Relaxed surfaces of Ba2Nb2O7 (C2/m)

Miller indices refer to the conventional cell with roughly a = 8.1 Å, b = 10.7 Å, c = 5.5 Å, beta = 101.8°. A slab's termination, or an adsorbate's site, needn't be the most stable one. Unless it was free, the lattice is the bulk crystal's, which may come from another functional.

A (111) slab (6 Ba, 6 Nb and 21 O atoms), relaxed in r2SCAN with the first 11 atoms held:
33
Lattice="6.5991 0 0 1.0935 8.9861 0 0 0 27.8427" pbc="T T F"
O 3.151 5.88 12.37
Ba 5.169 7.44 13.173
O 2.214 0.396 13.276
Nb 5.131 3.406 13.391
O 6.121 4.941 13.482
O 6.272 1.936 13.921
O 7.516 7.917 14.361
Nb 0.814 0.466 14.452
O 3.731 3.476 14.567
Ba 1.869 5.418 14.67
O 3.887 6.978 15.473
O 6.189 8.76 8.149
Ba 5.987 3.703 9.527
O 4.169 5.498 9.629
Nb 6.953 8.651 9.715
O 0.246 1.242 9.907
O 1.497 7.055 10.024
O 1.709 4.046 10.44
Nb 2.666 5.632 10.614
Ba 2.575 1.514 10.956
O 5.588 8.734 10.97
O 4.605 3.099 11.66
O 1.34 0.773 16.182
Ba 3.37 2.358 16.887
O 1.451 4.124 16.873
Nb 4.372 7.226 17.228
O 5.329 8.812 17.403
O 5.541 5.803 17.818
O 5.698 2.63 17.936
Nb 6.684 4.207 18.128
O 2.869 7.36 18.213
Ba 6.557 0.169 18.315
O 0.849 4.098 19.694
